Relaxed structures from a DFT study of the aqueous half-reaction [VF(H2O)5]²⁺ + e⁻ ⇌ [VF(H2O)5]⁺

They can include metastable forms and fragments. Learned potentials proposed many of the starting structures.

A dissolved species (1 F, 10 H, 5 O and 1 V atoms, charge +1, quartet), relaxed in B3LYP-D4 in a continuum of water:
17
pbc="F F F"
V 0.232 0.043 0.186
F 1.663 -0.051 1.581
O 0.873 1.997 -0.55
O -1.328 0.076 -1.352
O -1.089 1.086 1.571
O -0.567 -1.888 0.815
O 1.567 -0.859 -1.28
H 2.279 -1.414 -0.922
H 0.836 2.728 0.087
H -2.189 -0.309 -1.124
H -2.039 0.9 1.503
H -0.065 -2.336 1.515
H -1.53 0.941 -1.744
H -0.694 -2.557 0.124
H 1.166 -1.383 -1.992
H -0.877 0.99 2.514
H 1.764 2.037 -0.933

A dissolved species (1 F, 10 H, 5 O and 1 V atoms, charge +1, quartet), relaxed in B3LYP-D4 in a continuum of water:
17
pbc="F F F"
V 0.185 0.082 0.225
F 1.594 0.003 1.643
O 0.78 2.068 -0.459
O -1.395 0.148 -1.29
O -1.186 1.048 1.616
O -0.554 -1.888 0.805
O 1.578 -0.752 -1.226
H 2.29 -1.296 -0.853
H 0.531 2.806 0.121
H -1.21 0.669 -2.088
H -2.129 0.832 1.533
H -0.048 -2.323 1.51
H -1.752 -0.695 -1.611
H -0.637 -2.555 0.105
H 1.208 -1.277 -1.953
H -0.98 0.936 2.558
H 1.727 2.192 -0.636

A dissolved species with 12 outer waters (1 F, 34 H, 17 O and 1 V atoms, charge +1, quartet), relaxed in B3LYP-D4 in a continuum of water:
53
pbc="F F F"
V -0.142 0.423 0.394
F 0.894 0.123 2.189
O 1.17 2.082 -0.137
O -1.237 0.728 -1.465
O -1.436 1.893 1.353
O -1.496 -1.214 0.923
O 1.169 -0.993 -0.628
H 1.506 -1.768 -0.112
H 1.414 2.714 0.592
H -2.216 0.557 -1.42
H -2.326 1.513 1.53
H -1.047 -1.815 1.568
H -1.112 1.646 -1.808
H -1.81 -1.775 0.169
H 0.74 -1.351 -1.444
H -1.076 2.163 2.226
H 2.016 1.754 -0.53
O 2.242 -2.918 0.973
H 2.825 -3.602 0.612
H 2.83 -2.247 1.405
O 0.293 -1.77 -5.428
H 1.071 -1.243 -5.673
H -0.404 -1.465 -6.031
O 3.257 0.707 -1.218
H 2.605 -0.027 -1.12
H 3.366 0.827 -2.173
O -0.387 -1.538 -2.77
H -0.704 -0.626 -2.583
H -0.154 -1.579 -3.728
O -0.446 3.274 -2.029
H 0.011 3.411 -2.872
H 0.256 3.001 -1.393
O 1.682 3.821 1.868
H 1.227 3.352 2.608
H 2.615 3.862 2.127
O -3.829 -0.044 -1.277
H -3.983 0.112 -0.321
H -3.543 -0.981 -1.323
O -2.44 -2.495 -1.28
H -2.657 -3.438 -1.329
H -1.718 -2.335 -1.937
O 0.126 -2.385 2.775
H 0.789 -2.85 2.225
H 0.454 -1.457 2.757
O -3.674 0.313 1.506
H -4.262 0.105 2.248
H -2.985 -0.394 1.485
O 3.401 -0.721 2.078
H 3.731 -0.798 2.985
H 2.497 -0.328 2.163
O 0.219 2.244 3.547
H 0.538 1.367 3.211
H 0.137 2.168 4.509

A dissolved species with 12 outer waters (1 F, 34 H, 17 O and 1 V atoms, charge +1, quartet), relaxed in B3LYP-D4 in a continuum of water:
53
pbc="F F F"
V 0.016 0.069 -0.356
F 1.682 -0.358 0.847
O 0.744 2.08 -0.751
O -1.745 0.353 -1.617
O -1.092 0.772 1.387
O -0.754 -1.966 -0.091
O 1.033 -0.532 -2.177
H 1.962 -0.813 -2.015
H 0.509 2.691 -0.002
H -2.555 0.464 -1.068
H -2.046 0.839 1.15
H -0.187 -2.522 0.483
H -1.65 1.174 -2.158
H -0.827 -2.388 -0.978
H 0.558 -1.279 -2.596
H -1.066 0.145 2.156
H 1.732 2.124 -0.85
O 0.885 -2.543 2.046
H 1.568 -3.144 2.379
H 1.355 -1.755 1.671
O 3.474 2.069 -0.869
H 3.647 1.146 -1.145
H 3.554 2.018 0.11
O -0.895 2.602 -2.908
H -0.224 2.584 -2.186
H -1.38 3.432 -2.783
O -2.366 -3.893 -4.54
H -3.187 -4.264 -4.178
H -2.64 -3.459 -5.364
O -0.165 3.409 1.416
H -0.556 2.533 1.623
H 0.57 3.519 2.066
O 2.003 3.602 3.112
H 1.793 3.369 4.029
H 2.48 2.816 2.747
O 3.496 -0.792 -1.066
H 2.958 -0.759 -0.24
H 4.115 -1.529 -0.962
O -1.12 -1.163 3.299
H -0.991 -0.987 4.243
H -0.367 -1.738 3.019
O -3.633 0.47 0.38
H -3.649 -0.436 0.785
H -4.495 0.875 0.554
O -1.08 -2.215 -2.771
H -1.572 -2.783 -3.41
H -1.598 -1.396 -2.654
O -3.118 -1.983 1.427
H -2.37 -2.076 0.795
H -2.652 -1.744 2.254
O 3.235 1.509 1.869
H 2.633 0.779 1.57
H 3.976 1.074 2.317
